Relaxed surfaces of TaV2C (Cmcm)

Miller indices refer to the conventional cell with roughly a = 3.1 Å, b = 8.9 Å, c = 7.0 Å. A slab's termination, or an adsorbate's site, needn't be the most stable one. Unless it was free, the lattice is the bulk crystal's, which may come from another functional.

A (010) slab (4 C, 4 Ta and 8 V atoms), relaxed in RPBE:
16
Lattice="3.1076 0 0 0 6.9982 0 0 0 23.6916" pbc="T T F"
C 0 5.249 7.852
V 1.554 3.914 8.127
V 1.554 6.583 8.127
Ta 0 1.75 9.268
Ta 0 5.249 10.082
V 1.554 0.399 10.977
V 1.554 3.1 10.977
C 0 1.75 11.773
C 1.554 5.249 11.918
V 0 3.898 12.714
V 0 6.599 12.714
Ta 1.554 1.75 13.61
Ta 1.554 5.249 14.424
V 0 0.415 15.565
V 0 3.084 15.565
C 1.554 1.75 15.84

A (010) slab with H added as an adsorbate (8 C, 1 H, 8 Ta and 16 V atoms), relaxed in RPBE with the first 22 atoms held:
33
Lattice="6.2152 0 0 0 6.9982 0 0 0 23.6916" pbc="T T F"
C 0 5.249 6.602
C 3.108 5.249 6.602
V 1.554 3.914 6.877
V 4.661 3.914 6.877
V 1.554 6.583 6.877
V 4.661 6.583 6.877
Ta 0 1.75 8.018
Ta 3.108 1.75 8.018
Ta 0 5.249 8.832
Ta 3.108 5.249 8.832
V 1.554 0.399 9.727
V 4.661 0.399 9.727
V 1.554 3.1 9.727
V 4.661 3.1 9.727
C 0 1.75 10.523
C 3.108 1.75 10.523
C 1.554 5.249 10.668
C 4.661 5.249 10.668
V 0 3.898 11.464
V 3.108 3.898 11.464
V 0 6.599 11.464
V 3.108 6.599 11.464
Ta 4.661 1.741 12.366
Ta 1.554 1.77 12.358
Ta 1.555 5.269 13.178
Ta 4.661 5.256 13.172
V 0.037 0.445 14.344
V 3.07 0.445 14.344
V 3.136 3.096 14.301
V 6.187 3.096 14.302
C 1.554 1.831 14.585
C 4.661 1.755 14.595
H 1.554 6.325 14.844

A (010) slab with H added as an adsorbate (8 C, 1 H, 8 Ta and 16 V atoms), relaxed in RPBE with the first 22 atoms held:
33
Lattice="6.2152 0 0 0 6.9982 0 0 0 23.6916" pbc="T T F"
C 0 5.249 6.602
C 3.108 5.249 6.602
V 1.554 3.914 6.877
V 4.661 3.914 6.877
V 1.554 6.583 6.877
V 4.661 6.583 6.877
Ta 0 1.75 8.018
Ta 3.108 1.75 8.018
Ta 0 5.249 8.832
Ta 3.108 5.249 8.832
V 1.554 0.399 9.727
V 4.661 0.399 9.727
V 1.554 3.1 9.727
V 4.661 3.1 9.727
C 0 1.75 10.523
C 3.108 1.75 10.523
C 1.554 5.249 10.668
C 4.661 5.249 10.668
V 0 3.898 11.464
V 3.108 3.898 11.464
V 0 6.599 11.464
V 3.108 6.599 11.464
Ta 1.554 1.75 12.38
Ta 4.661 1.75 12.368
Ta 1.554 5.249 13.16
Ta 4.661 5.249 13.161
V 3.11 0.411 14.341
V 6.213 0.411 14.341
V 3.11 3.088 14.341
V 6.213 3.088 14.341
C 1.554 1.75 14.614
C 4.661 1.75 14.588
H 1.554 5.249 15.095

A (010) slab with OH added as an adsorbate (8 C, 1 H, 1 O, 8 Ta and 16 V atoms), relaxed in RPBE with the first 22 atoms held:
34
Lattice="6.2152 0 0 0 6.9982 0 0 0 23.6916" pbc="T T F"
C 0 5.249 6.602
C 3.108 5.249 6.602
V 1.554 3.914 6.877
V 4.661 3.914 6.877
V 1.554 6.583 6.877
V 4.661 6.583 6.877
Ta 0 1.75 8.018
Ta 3.108 1.75 8.018
Ta 0 5.249 8.832
Ta 3.108 5.249 8.832
V 1.554 0.399 9.727
V 4.661 0.399 9.727
V 1.554 3.1 9.727
V 4.661 3.1 9.727
C 0 1.75 10.523
C 3.108 1.75 10.523
C 1.554 5.249 10.668
C 4.661 5.249 10.668
V 0 3.898 11.464
V 3.108 3.898 11.464
V 0 6.599 11.464
V 3.108 6.599 11.464
Ta 1.554 1.755 12.337
Ta 4.661 1.744 12.356
Ta 1.554 5.265 13.194
Ta 4.661 5.277 13.164
V 3.136 3.094 14.278
V 6.187 3.094 14.278
V 0.017 0.442 14.376
V 3.09 0.442 14.376
C 1.554 1.873 14.534
C 4.661 1.761 14.599
O 1.554 6.312 15.234
H 1.554 5.418 15.647

A (010) slab with OH added as an adsorbate (8 C, 1 H, 1 O, 8 Ta and 16 V atoms), relaxed in RPBE with the first 22 atoms held:
34
Lattice="6.2152 0 0 0 6.9982 0 0 0 23.6916" pbc="T T F"
C 0 5.249 6.602
C 3.108 5.249 6.602
V 1.554 3.914 6.877
V 4.661 3.914 6.877
V 1.554 6.583 6.877
V 4.661 6.583 6.877
Ta 0 1.75 8.018
Ta 3.108 1.75 8.018
Ta 0 5.249 8.832
Ta 3.108 5.249 8.832
V 1.554 0.399 9.727
V 4.661 0.399 9.727
V 1.554 3.1 9.727
V 4.661 3.1 9.727
C 0 1.75 10.523
C 3.108 1.75 10.523
C 1.554 5.249 10.668
C 4.661 5.249 10.668
V 0 3.898 11.464
V 3.108 3.898 11.464
V 0 6.599 11.464
V 3.108 6.599 11.464
Ta 1.554 1.749 12.361
Ta 4.66 1.749 12.361
Ta 1.579 5.249 13.166
Ta 4.636 5.249 13.167
V 3.106 0.447 14.282
V 6.214 0.419 14.304
V 3.106 3.052 14.283
V 6.214 3.079 14.3
C 1.536 1.75 14.597
C 4.677 1.75 14.597
O 0 5.254 14.875
H 0.001 5.242 15.847

A (010) slab with OH added as an adsorbate (8 C, 1 H, 1 O, 8 Ta and 16 V atoms), relaxed in RPBE with the first 22 atoms held:
34
Lattice="6.2152 0 0 0 6.9982 0 0 0 23.6916" pbc="T T F"
C 0 5.249 6.602
C 3.108 5.249 6.602
V 1.554 3.914 6.877
V 4.661 3.914 6.877
V 1.554 6.583 6.877
V 4.661 6.583 6.877
Ta 0 1.75 8.018
Ta 3.108 1.75 8.018
Ta 0 5.249 8.832
Ta 3.108 5.249 8.832
V 1.554 0.399 9.727
V 4.661 0.399 9.727
V 1.554 3.1 9.727
V 4.661 3.1 9.727
C 0 1.75 10.523
C 3.108 1.75 10.523
C 1.554 5.249 10.668
C 4.661 5.249 10.668
V 0 3.898 11.464
V 3.108 3.898 11.464
V 0 6.599 11.464
V 3.108 6.599 11.464
Ta 1.546 1.742 12.352
Ta 4.668 1.741 12.352
Ta 1.552 5.254 13.177
Ta 4.663 5.253 13.176
V 3.106 0.456 14.29
V -0.001 3.07 14.278
V 3.107 3.111 14.299
C 1.546 1.783 14.563
C 4.668 1.783 14.564
V 0 0.382 14.666
O 0.001 6.707 16.335
H 0.022 5.756 16.522

A (021) slab (6 C, 6 Ta and 12 V atoms), relaxed in r2SCAN:
24
Lattice="3.0767 0 0 1.5383 8.2206 0 0 0 24.8694" pbc="T T F"
Ta 3.077 0.05 7.555
V 3.077 5.901 7.705
C 1.538 4.622 8.136
V 1.538 2.211 8.168
V 3.077 3.747 9.193
C 3.077 1.526 9.577
V 3.077 8.197 9.635
Ta 1.538 5.906 10.014
Ta 1.538 2.507 11.167
V 3.077 0.208 11.471
C 3.077 6.899 11.576
V 3.077 4.613 11.937
V 1.538 6.157 12.932
C 1.538 3.871 13.293
V 3.077 2.342 13.398
Ta 1.538 0.043 13.702
Ta 3.077 4.864 14.856
V 1.538 2.574 15.234
C 3.077 1.024 15.292
V 1.538 7.024 15.676
V 1.538 0.339 16.701
C 3.077 6.149 16.733
V 1.538 4.869 17.165
Ta 3.077 2.5 17.314

A (131) slab (12 C, 12 Ta and 24 V atoms), relaxed in r2SCAN:
48
Lattice="6.3885 0 0 2.2226 7.2518 0 0 0 26.7519" pbc="T T F"
V 4.322 7.02 7.595
Ta 4.439 0.985 8.205
V 2.104 2.369 8.287
V 6.212 3.161 8.379
C 1.579 4.43 8.428
C 0.59 0.932 8.465
Ta 3.844 4.459 8.616
V 6.205 5.61 9.029
V 2.078 6.379 9.283
Ta 2.222 0.323 10.099
C 4.637 0.245 10.348
V 6.276 1.694 10.288
C 5.671 3.896 10.303
V 4.002 2.482 10.371
Ta 1.655 3.818 10.614
V 4 5.031 11.157
V 6.259 5.743 11.494
Ta 2.208 6.946 12.095
V 4.053 1.051 12.306
C 3.425 3.264 12.33
V 1.793 1.832 12.427
C 4.645 6.864 12.412
Ta 5.834 3.201 12.622
V 1.787 4.4 13.222
V 4.043 5.111 13.53
Ta 6.384 6.309 14.13
V 1.815 0.426 14.325
C 1.185 2.646 14.339
V 5.942 1.207 14.446
C 2.405 6.247 14.422
Ta 3.622 2.565 14.657
V 5.96 3.767 15.258
V 1.83 4.479 15.595
Ta 4.175 5.693 16.137
C 5.359 2.013 16.404
C 6.547 5.614 16.449
V 8.217 7.029 16.381
V 3.72 0.564 16.464
Ta 1.386 1.936 16.653
V 3.752 3.132 17.469
V 6.013 3.901 17.722
Ta 1.986 5.051 18.136
C 3.017 1.326 18.287
C 4.251 5.08 18.323
V 6.006 6.35 18.373
Ta 5.557 1.274 18.546
V 3.726 7.141 18.465
V 1.508 2.49 19.156

A (112) slab (10 C, 10 Ta and 20 V atoms), relaxed in r2SCAN:
40
Lattice="4.6777 0 0 2.0236 9.0461 0 0 0 25.0086" pbc="T T F"
V 2.689 1.758 7.517
C 3.894 8.954 7.683
V 3.836 6.884 7.921
Ta 4.305 4.015 8.05
V 1.835 5.656 8.173
Ta 6.1 8.409 8.18
C 2.062 3.526 8.579
V 0.745 1.686 8.685
C 2.669 7.105 9.737
V 3.903 8.878 9.733
Ta 3.251 2.188 10.174
V 2.868 4.983 10.159
V 5.48 3.765 10.34
Ta 5.07 6.548 10.358
C 1.011 1.658 10.847
V 6.487 8.904 10.889
V 2.866 7.03 11.904
C 1.662 5.221 11.958
Ta 2.279 0.341 12.433
V 1.852 3.109 12.407
V 4.468 1.918 12.602
Ta 4.041 4.686 12.575
V 5.477 7.043 13.104
C 2.004 8.852 13.05
V 1.857 5.169 14.12
C 5.309 3.369 14.162
V 0.84 1.262 14.668
Ta 3.274 7.525 14.651
V 3.452 0.044 14.85
Ta 3.069 2.839 14.834
V 4.441 5.195 15.276
C 5.675 6.968 15.271
V 0.897 3.341 16.324
C 4.258 1.5 16.429
Ta 2.244 5.663 16.828
V 6.508 8.417 16.835
Ta 2.015 1.012 16.959
V 4.507 7.189 17.087
C 4.449 5.119 17.326
V 3.631 3.269 17.492

A (010) slab (6 C, 6 Ta and 12 V atoms), relaxed in r2SCAN:
24
Lattice="3.0767 0 0 0 6.9328 0 0 0 28.0158" pbc="T T F"
C 0 5.2 7.84
V 1.538 3.871 8.115
V 1.538 6.528 8.115
Ta 0 1.733 9.25
Ta 0 5.2 10.048
V 1.538 0.403 10.947
V 1.538 3.063 10.947
C 0 1.733 11.755
C 1.538 5.2 11.893
V 0 3.848 12.626
V 0 6.551 12.626
Ta 1.538 1.733 13.626
Ta 1.538 5.2 14.389
V 0 0.381 15.39
V 0 3.085 15.39
C 1.538 1.733 16.123
C 0 5.2 16.261
V 1.538 3.87 17.069
V 1.538 6.53 17.069
Ta 0 1.733 17.967
Ta 0 5.2 18.766
V 1.538 0.405 19.901
V 1.538 3.062 19.901
C 0 1.733 20.176

A (130) slab (10 C, 10 Ta and 20 V atoms), relaxed in r2SCAN:
40
Lattice="6.3885 0 0 0 6.9328 0 0 0 24.5725" pbc="T T F"
C 1.571 5.2 7.616
Ta 3.835 5.2 7.858
V 6.183 3.937 7.97
V 6.183 6.462 7.97
V 2.081 0.331 8.076
V 2.081 3.136 8.076
Ta 4.402 1.733 8.401
C 0.571 1.733 8.649
C 5.665 5.2 9.61
Ta 1.664 5.2 9.916
V 3.999 3.864 10.086
V 3.999 6.535 10.086
V 6.266 0.388 10.197
V 6.266 3.078 10.197
Ta 2.21 1.733 10.442
C 4.626 1.733 10.718
C 3.419 5.2 11.709
Ta 5.834 5.2 12.023
V 1.787 3.855 12.239
V 1.787 6.544 12.239
V 4.043 0.389 12.333
V 4.043 3.077 12.333
Ta 6.384 1.733 12.549
C 2.411 1.733 12.864
C 1.204 5.2 13.854
Ta 3.62 5.2 14.13
V 5.953 3.855 14.376
V 5.953 6.544 14.376
V 1.831 0.397 14.486
V 1.831 3.069 14.486
Ta 4.166 1.733 14.657
C 0.165 1.733 14.962
C 5.259 5.2 15.923
Ta 1.428 5.2 16.172
V 3.749 3.797 16.497
V 3.749 6.602 16.497
V 6.035 0.471 16.602
V 6.035 2.996 16.602
Ta 1.995 1.733 16.714
C 4.259 1.733 16.957

A (132) slab (12 C, 12 Ta and 24 V atoms), relaxed in r2SCAN:
48
Lattice="6.3885 0 0 -1.9433 8.1343 0 0 0 25.3005" pbc="T T F"
Ta 0.487 1.188 7.65
C 2.775 1.277 7.946
V 4.161 6.696 7.937
V 4.298 2.603 7.958
V 2.019 3.337 8.332
V 0.138 7.383 8.326
C 3.789 4.646 8.611
Ta -0.332 4.539 8.841
Ta 4.458 0.241 9.255
C 0.486 0.046 9.556
V 2.056 5.585 9.568
V 2.108 1.478 9.903
V -0.156 2.207 10.077
V 4.306 6.204 10.148
C 1.496 3.619 10.373
Ta 3.883 3.461 10.613
Ta 0.278 7.221 11.057
C 2.688 7.085 11.313
V -0.151 4.49 11.475
V 6.268 0.361 11.594
V 4.014 1.098 11.913
V 2.092 5.102 11.979
C 5.638 2.514 12.164
Ta 1.672 2.376 12.45
Ta 4.437 6.102 12.851
C 0.471 5.965 13.137
V 4.017 3.377 13.321
V 2.095 7.381 13.388
V -0.159 8.118 13.706
V -0.129 3.988 13.826
C 3.421 1.394 13.988
Ta 5.831 1.258 14.243
Ta 2.226 5.017 14.687
C 4.614 4.859 14.928
V 1.803 2.274 15.152
V -0.123 6.272 15.223
V 4.002 7.001 15.397
C 1.178 0.298 15.744
V 4.054 2.894 15.733
Ta 3.595 0.103 16.045
Ta 0.053 3.939 16.459
C 2.321 3.833 16.689
V 5.972 1.095 16.974
V 4.091 5.142 16.969
V 1.811 5.876 17.343
V 1.949 1.783 17.364
C 3.334 7.202 17.355
Ta -0.766 7.291 17.651

A (023) slab (12 C, 12 Ta and 24 V atoms), relaxed in r2SCAN:
48
Lattice="3.0767 0 0 1.5383 14.9564 0 0 0 26.2255" pbc="T T F"
V 3.077 10.167 7.711
Ta 3.077 7.556 7.781
C 1.538 14.498 7.77
V 3.077 3.399 7.878
V 1.538 5.205 8.031
V 3.077 13.166 8.136
Ta 1.538 1.045 8.275
C 1.538 9.137 8.717
C 1.538 3.453 9.426
Ta 1.538 11.308 9.736
V 1.538 14.18 9.794
V 1.538 7.301 10.044
V 3.077 2.127 10.239
V 3.077 9.132 10.179
Ta 3.077 5.084 10.319
C 3.077 12.915 10.602
C 3.077 7.339 11.583
Ta 1.538 0.255 11.729
V 1.538 3.2 11.719
V 3.077 11.176 12.091
V 1.538 13.007 12.15
V 1.538 6.031 12.369
Ta 1.538 8.993 12.503
C 3.077 1.923 12.588
C 1.538 11.222 13.637
Ta 3.077 4.152 13.723
V 3.077 7.113 13.857
V 3.077 0.137 14.076
V 1.538 1.968 14.134
V 3.077 9.945 14.506
Ta 3.077 12.889 14.497
C 1.538 5.806 14.643
C 1.538 0.229 15.624
Ta 1.538 8.06 15.907
V 1.538 4.012 16.047
V 1.538 11.017 15.987
V 3.077 5.844 16.181
V 1.538 13.921 16.431
Ta 3.077 1.836 16.49
C 3.077 9.692 16.8
C 3.077 4.007 17.509
Ta 3.077 12.1 17.951
V 3.077 14.935 18.09
V 3.077 7.939 18.195
V 1.538 9.746 18.348
Ta 1.538 5.588 18.445
V 1.538 2.978 18.514
C 1.538 13.603 18.456

A (133) slab (14 C, 14 Ta and 28 V atoms), relaxed in r2SCAN:
56
Lattice="6.3885 0 0 0.2793 9.4233 0 0 0 25.4188" pbc="T T F"
V 4.121 0.113 7.582
V 6.044 3.416 7.798
Ta 0.45 6.061 7.996
C 5.719 1.371 8.157
Ta 1.536 1.11 8.3
V 2.056 3.954 8.305
C 2.699 5.948 8.293
V 4.279 7.282 8.516
V 2.059 7.935 9.02
V 3.942 1.975 9.174
Ta 4.435 4.774 9.405
C 3.7 9.3 9.524
C 0.461 4.538 9.649
Ta 6.044 9.108 9.668
V 6.235 2.499 9.891
V 2.098 5.851 10.274
V 6.241 6.533 10.583
V 1.786 0.518 10.809
Ta 2.22 3.279 10.954
C 1.486 7.87 11.136
C 4.623 3.108 11.169
Ta 3.909 7.686 11.32
V 4.032 1.013 11.428
V 6.264 4.435 11.717
V 4.021 5.108 12.162
V 6.24 8.511 12.396
Ta 6.372 1.84 12.494
C 2.414 1.645 12.742
C 5.638 6.452 12.677
Ta 1.68 6.257 12.925
V 2.092 9.009 13.023
V 4.032 2.989 13.256
V 1.789 3.662 13.701
V 4.02 7.083 13.991
Ta 4.144 0.411 14.099
C 3.43 4.989 14.249
C 0.178 0.227 14.283
Ta 5.832 4.817 14.465
V 6.267 7.579 14.61
V 1.811 1.563 14.836
V 5.955 2.246 15.145
V 1.818 5.598 15.528
C 1.204 3.558 15.77
Ta 2.287 8.412 15.75
C 4.631 8.22 15.895
Ta 3.618 3.323 16.014
V 4.111 6.122 16.244
V 5.994 0.162 16.399
V 3.774 0.815 16.903
C 5.354 2.149 17.125
V 5.997 4.143 17.114
Ta 6.517 6.987 17.119
C 2.333 6.726 17.262
Ta 1.214 2.035 17.423
V 2.008 4.681 17.621
V 3.932 7.983 17.837

A (113) slab (12 C, 12 Ta and 24 V atoms), relaxed in r2SCAN:
48
Lattice="4.6777 0 0 -1.6423 11.1375 0 0 0 25.0066" pbc="T T F"
Ta 3.189 1.002 7.648
V 2.949 9.83 7.74
V 0.75 2.554 8.024
V 2.814 3.801 7.996
C 1.061 0.448 8.07
C 2.849 5.871 8.163
V -0.811 7.71 8.322
Ta 0.423 5.251 8.549
Ta 0.579 9.934 9.244
V 1.806 7.466 9.398
V 4.447 0.278 9.778
V 1.841 1.522 9.843
C 1.653 3.674 9.817
C 3.013 9.253 9.764
V 2.9 5.416 10.156
Ta 4.046 3.009 10.326
Ta -0.375 7.665 11.03
V 0.804 5.23 11.275
C 0.64 1.388 11.63
C 2.017 7.003 11.569
V 1.82 9.15 11.559
V -0.803 10.354 11.629
V 1.85 3.177 11.922
Ta 3.018 0.731 12.133
Ta 3.302 5.393 12.874
V -0.208 2.947 13.085
C 1.002 4.736 13.377
V 0.803 6.907 13.378
V 2.858 8.111 13.447
C 2.661 10.259 13.437
V 0.838 0.894 13.732
Ta 0.375 9.597 13.977
Ta 2.274 3.115 14.68
V 3.42 0.708 14.85
C -0.011 2.45 15.189
V -0.198 4.603 15.164
V 1.873 5.846 15.228
C 1.665 8.009 15.242
V 2.871 9.796 15.608
Ta -0.579 7.327 15.762
Ta 1.219 0.873 16.458
V 0.811 9.552 16.685
C 3.471 0.253 16.844
C 0.581 5.676 16.937
V 3.506 2.323 17.011
V 0.892 3.57 16.983
V 1.729 7.432 17.266
Ta 3.131 5.122 17.359

A (100) slab (14 C, 14 Ta and 28 V atoms), relaxed in r2SCAN:
56
Lattice="6.9328 0 0 0 8.8351 0 0 0 24.1301" pbc="T T F"
V 3.678 2.835 7.42
V 6.721 2.835 7.42
V 0.212 6.001 7.42
V 3.254 6.001 7.42
Ta 5.2 0.317 7.612
C 1.733 2.11 7.616
C 5.2 6.725 7.616
Ta 1.733 8.518 7.612
C 5.2 2.252 8.906
Ta 1.733 4.062 8.874
Ta 5.2 4.773 8.874
C 1.733 6.583 8.906
V 0.391 1.371 9.047
V 3.075 1.371 9.047
V 3.857 7.464 9.047
V 6.542 7.464 9.047
V 3.865 3.058 10.496
V 6.534 3.058 10.496
V 0.399 5.777 10.496
V 3.068 5.777 10.496
Ta 5.2 0.433 10.573
C 1.733 2.136 10.56
C 5.2 6.699 10.56
Ta 1.733 8.403 10.573
V 0.393 1.408 12.065
V 3.074 1.408 12.065
C 5.2 2.308 12.065
Ta 1.733 4.037 12.065
Ta 5.2 4.798 12.065
C 1.733 6.527 12.065
V 3.859 7.427 12.065
V 6.54 7.427 12.065
Ta 5.2 0.433 13.558
C 1.733 2.136 13.57
V 3.865 3.058 13.634
V 6.534 3.058 13.634
V 0.399 5.777 13.634
V 3.068 5.777 13.634
C 5.2 6.699 13.57
Ta 1.733 8.403 13.558
V 0.391 1.371 15.083
V 3.075 1.371 15.083
V 3.857 7.464 15.083
V 6.542 7.464 15.083
C 5.2 2.252 15.224
C 1.733 6.583 15.224
Ta 1.733 4.062 15.256
Ta 5.2 4.773 15.256
Ta 5.2 0.317 16.518
C 1.733 2.11 16.514
C 5.2 6.725 16.514
Ta 1.733 8.518 16.518
V 3.678 2.835 16.71
V 6.721 2.835 16.71
V 0.212 6.001 16.71
V 3.254 6.001 16.71

A (043) slab (14 C, 14 Ta and 28 V atoms), relaxed in r2SCAN:
56
Lattice="3.0767 0 0 1.5383 19.1803 0 0 0 25.8408" pbc="T T F"
Ta 3.077 2.019 7.623
V 1.538 4.199 7.839
V 3.077 10.402 8.024
C 1.538 11.793 8.011
V 3.077 18.954 8.175
V 3.077 5.895 8.418
C 1.538 17.762 8.839
Ta 1.538 8.141 8.927
Ta 3.077 13.07 8.927
C 3.077 3.858 9.345
V 1.538 15.456 9.273
V 1.538 2.353 9.697
V 1.538 10.868 9.849
V 3.077 17.114 10.038
C 3.077 9.391 10.164
Ta 3.077 0.186 10.451
Ta 1.538 5.129 10.641
C 3.077 14.967 10.761
V 3.077 7.291 11.038
V 1.538 13.472 11.148
V 3.077 2.935 11.446
V 1.538 9.008 11.678
C 1.538 1.447 11.82
Ta 3.077 11.238 11.995
Ta 1.538 16.234 12.17
C 1.538 6.847 12.531
V 3.077 18.444 12.567
V 3.077 5.369 12.933
V 3.077 14.037 12.907
V 3.077 0.963 13.273
C 1.538 12.56 13.31
Ta 1.538 3.173 13.671
Ta 3.077 8.168 13.846
C 1.538 17.96 14.02
V 1.538 10.399 14.163
V 3.077 16.471 14.394
V 1.538 5.935 14.693
V 3.077 12.115 14.802
C 3.077 4.439 15.08
Ta 1.538 14.277 15.2
Ta 1.538 0.041 15.39
C 3.077 10.015 15.677
V 3.077 2.293 15.803
V 1.538 8.539 15.992
V 1.538 17.053 16.144
C 3.077 15.549 16.496
V 1.538 3.951 16.568
Ta 3.077 6.336 16.913
Ta 1.538 11.265 16.914
C 1.538 1.645 17.002
V 3.077 13.511 17.423
V 3.077 0.453 17.666
C 1.538 7.614 17.83
V 3.077 9.004 17.817
V 1.538 15.208 18.002
Ta 3.077 17.387 18.217

A (153) slab (18 C, 18 Ta and 36 V atoms), relaxed in r2SCAN:
72
Lattice="8.3633 0 0 0.9185 8.8223 0 0 0 26.2946" pbc="T T F"
C 7.177 5.504 7.856
V 5.682 6.968 7.926
V 1.022 5.955 8.046
V 8.172 3.832 8.128
Ta 6.215 1.743 8.195
V 3.794 3.063 8.211
Ta 2.88 7.993 8.177
C 1.928 4.027 8.713
C 6.621 8.371 8.97
V 3.946 0.742 9.109
V 8.859 8.695 9.231
Ta 5.805 4.516 9.276
V 3.233 5.693 9.333
Ta 1.336 1.895 9.388
V 7.66 6.638 9.479
C 1.463 6.814 9.936
C 5.1 2.331 10.037
V 3.331 3.509 10.398
V 7.358 2.562 10.523
Ta 0.771 4.612 10.633
Ta 5.265 7.289 10.554
V 6.131 0.519 10.74
V 2.713 8.413 10.692
C 8.361 0.738 11.194
C 4.56 5.084 11.266
V 2.776 6.241 11.694
Ta 3.778 1.216 11.827
V 6.793 5.303 11.815
V 5.554 3.258 11.93
Ta 8.594 7.352 11.946
V 1.223 2.333 12.018
C 7.795 3.483 12.456
C 3.993 7.828 12.56
V 1.291 0.16 12.986
Ta 3.212 3.961 13.065
V 6.24 8.047 13.092
Ta 7.098 1.271 13.23
V 4.989 6.008 13.202
V 0.657 5.072 13.308
C 7.236 6.227 13.734
C 2.515 1.749 13.839
V 0.724 2.9 14.277
Ta 2.635 6.703 14.348
V 4.756 1.974 14.365
Ta 6.532 4.017 14.467
V 4.436 8.751 14.479
V 8.453 7.814 14.601
C 5.75 0.148 15.029
C 1.95 4.494 15.101
V 4.18 4.714 15.555
V 8.516 5.641 15.603
Ta 1.177 0.62 15.662
Ta 5.964 6.766 15.741
V 2.953 2.671 15.772
V 6.979 1.723 15.897
C 5.21 2.901 16.258
C 1.402 7.241 16.359
V 3.569 7.417 16.816
Ta 0.611 3.337 16.906
Ta 4.506 0.716 17.018
V 7.996 8.362 16.961
V 2.37 5.36 17.064
V 6.364 4.491 17.185
C 4.608 5.684 17.325
C 8.382 1.205 17.581
V 6.516 2.17 18.084
Ta 4.096 3.489 18.1
Ta 8.349 6.062 18.118
V 2.139 1.401 18.167
V 1.843 8.1 18.248
V 5.547 7.086 18.368
C 4.052 8.55 18.438
